Relaxed surfaces of SrLu2O4 (Cmcm)

Miller indices refer to the conventional cell with roughly a = 3.3 Å, b = 10.9 Å, c = 11.0 Å. A slab's termination, or an adsorbate's site, needn't be the most stable one. Unless it was free, the lattice is the bulk crystal's, which may come from another functional.

A (130) slab (20 Lu, 40 O and 10 Sr atoms), relaxed in r2SCAN:
70
Lattice="7.3604 0 0 0 10.968 0 0 0 26.8563" pbc="T T F"
O 4.398 8.226 7.65
Sr 1.945 8.226 7.756
O 7.267 6.634 8.142
O 7.267 9.818 8.142
Lu 5.1 6.344 8.375
Lu 5.1 10.108 8.375
O 2.892 5.555 8.675
O 2.892 10.897 8.675
Lu 0.741 0.692 8.867
Lu 0.741 4.792 8.867
O 5.907 1.129 9.077
O 1.491 2.742 9.082
Sr 3.97 2.742 9.138
O 5.907 4.355 9.077
O 2.221 8.226 10.155
Sr 7.166 8.226 10.178
O 5.068 6.701 10.486
O 5.068 9.751 10.486
Lu 2.909 6.285 10.749
Lu 2.909 10.167 10.749
O 0.732 0.063 10.972
O 0.732 5.421 10.972
Lu 5.871 0.807 11.23
Lu 5.871 4.677 11.23
O 3.739 1.192 11.497
O 3.739 4.292 11.497
Sr 1.677 2.742 11.698
O 6.597 2.742 11.79
O 0.02 8.226 12.596
Sr 4.935 8.226 12.643
O 2.849 6.672 12.958
O 2.849 9.78 12.958
Lu 0.699 6.274 13.193
Lu 0.699 10.178 13.193
O 5.868 0 13.428
O 5.868 5.484 13.428
Lu 3.677 0.79 13.663
Lu 3.677 4.694 13.663
O 1.526 1.188 13.899
O 1.526 4.296 13.899
Sr 6.801 2.742 14.213
O 4.355 2.742 14.26
O 5.139 8.226 15.066
Sr 2.698 8.226 15.159
O 0.637 6.676 15.36
O 0.637 9.776 15.36
Lu 5.865 6.291 15.626
Lu 5.865 10.161 15.626
O 3.643 5.547 15.884
O 3.643 10.905 15.884
Lu 1.466 0.801 16.107
Lu 1.466 4.683 16.107
O 6.668 1.217 16.37
O 6.668 4.267 16.37
O 2.154 2.742 16.701
Sr 4.57 2.742 16.679
Sr 0.405 8.226 17.719
O 5.828 6.613 17.779
O 2.885 8.226 17.774
O 5.828 9.839 17.779
Lu 3.634 6.176 17.989
Lu 3.634 10.276 17.989
O 1.484 0.071 18.181
O 1.484 5.413 18.181
Lu 6.636 0.86 18.481
Lu 6.636 4.624 18.481
O 4.469 1.15 18.714
O 4.469 4.334 18.714
Sr 2.431 2.742 19.1
O 7.338 2.742 19.207

A (001) slab (4 Lu, 8 O and 2 Sr atoms), relaxed in r2SCAN with the first 5 atoms held:
14
Lattice="3.2955 0 0 1.6477 5.4534 0 0 0 24.8074" pbc="T T F"
Sr 3.295 1.232 11.623
O 3.295 4.894 11.623
O 1.648 2.575 13.184
Lu 3.295 3.999 13.575
O 0 0 14.365
O 3.295 2.775 7.777
Lu 1.648 1.59 8.252
O 3.295 0.064 8.989
Lu 3.295 4.079 9.628
O 1.648 2.607 10.082
Lu 1.648 1.452 15.185
O 3.295 2.896 15.59
O 1.648 0.456 17.009
Sr 1.648 4.338 16.955

A (131) slab (20 Lu, 40 O and 10 Sr atoms), relaxed in r2SCAN with the first 27 atoms held:
70
Lattice="7.3604 0 0 2.2132 11.2364 0 0 0 27.1182" pbc="T T F"
O 2.934 9.645 11.515
Lu 8.11 10.363 11.925
O 5.949 10.687 12.268
O 5.066 5.025 12.467
O 2.242 6.621 12.478
Sr 7.168 6.618 12.495
Lu 2.905 4.586 12.64
O 8.081 3.761 12.707
Lu 5.897 2.936 12.773
Sr 1.634 0.905 12.919
O 6.56 0.901 12.935
O 3.735 2.497 12.946
O 5.066 8.072 13.145
Lu 2.905 8.395 13.488
O 8.081 9.114 13.898
Lu 5.897 9.833 14.308
O 3.735 10.157 14.652
O 2.853 4.494 14.85
Sr 4.955 6.087 14.878
O 7.389 6.091 14.861
Lu 8.052 4.055 15.023
O 5.868 3.231 15.09
Lu 3.684 2.406 15.156
O 4.346 0.371 15.319
Sr 6.781 0.374 15.302
O 1.522 1.967 15.33
O 2.853 7.541 15.528
O 6.617 7.736 7.643
Sr 4.161 7.701 7.74
O 2.136 6.096 7.788
O 3.783 2.188 8.033
Lu 7.348 5.76 7.967
Sr 6.04 2.374 8.084
Lu 2.953 4.096 8.112
O 5.182 4.857 8.074
O 0.783 3.634 8.21
O 2.126 9.157 8.47
Lu 7.322 9.41 8.752
O 5.11 10.079 9.277
Lu 3.004 10.737 9.623
O 8.168 11.227 9.822
O 7.296 5.612 10.103
Sr 2.05 7.157 10.124
O 4.458 7.158 10.076
Sr 3.815 1.35 10.302
O 2.924 4.297 10.314
Lu 5.129 5.136 10.262
Lu 0.753 3.456 10.406
O 1.384 1.414 10.473
O 5.968 3.041 10.547
O 7.31 8.596 10.738
Lu 5.152 8.902 11.11
Lu 8.089 7.845 15.815
O 5.871 8.525 16.281
Lu 3.728 9.368 16.716
O 8.902 9.636 17.053
O 8.021 3.953 17.176
Lu 5.849 3.47 17.302
O 3.684 2.739 17.352
Sr 2.714 5.473 17.373
Lu 1.465 1.886 17.464
O 5.181 5.532 17.483
O 6.672 1.519 17.655
O 4.342 11.139 17.692
O 8.074 6.993 17.835
Sr 6.757 11.183 17.838
Lu 5.823 7.491 18.214
O 3.675 7.988 18.452
Lu 8.887 8.574 18.843
O 6.917 9.059 19.277

A (110) slab (16 Lu, 32 O and 8 Sr atoms), relaxed in r2SCAN:
56
Lattice="5.6969 0 0 0 10.968 0 0 0 27.6946" pbc="T T F"
O 0.177 8.226 7.472
Lu 0.618 6.278 8.203
Lu 0.618 10.174 8.203
O 1.655 1.009 8.27
O 1.655 4.475 8.27
Sr 3.597 8.226 8.884
Sr 0.224 2.742 9.118
O 4.603 5.781 9.258
O 4.603 10.671 9.258
O 1.713 6.741 9.929
O 1.713 9.711 9.929
Lu 2.806 0.769 10.036
Lu 2.806 4.715 10.036
O 3.718 2.742 10.222
O 4.738 8.226 10.928
Lu 5.571 6.273 11.259
Lu 5.571 10.179 11.259
O 1.019 1.161 11.365
O 1.019 4.323 11.365
Sr 2.546 8.226 12.022
O 3.769 5.493 12.288
O 3.769 10.959 12.288
Sr 4.949 2.742 12.429
O 0.845 6.676 13.166
O 0.845 9.776 13.166
Lu 1.942 0.795 13.322
Lu 1.942 4.689 13.322
O 2.804 2.742 13.596
O 3.824 8.226 14.098
Lu 4.686 6.279 14.373
Lu 4.686 10.173 14.373
O 0.086 1.192 14.529
O 0.086 4.292 14.529
Sr 1.679 8.226 15.265
O 2.859 0.009 15.406
O 2.859 5.475 15.406
Sr 4.082 2.742 15.672
O 5.609 6.645 16.329
O 5.609 9.807 16.329
Lu 1.057 0.789 16.436
Lu 1.057 4.695 16.436
O 1.89 2.742 16.766
O 2.91 8.226 17.472
Lu 3.822 6.253 17.658
Lu 3.822 10.199 17.658
O 4.915 1.257 17.766
O 4.915 4.227 17.766
O 2.025 0.297 18.436
O 2.025 5.187 18.436
Sr 0.708 8.226 18.576
Sr 3.031 2.742 18.81
O 4.973 6.493 19.424
O 4.973 9.959 19.424
Lu 0.313 0.794 19.491
Lu 0.313 4.69 19.491
O 0.754 2.742 20.222
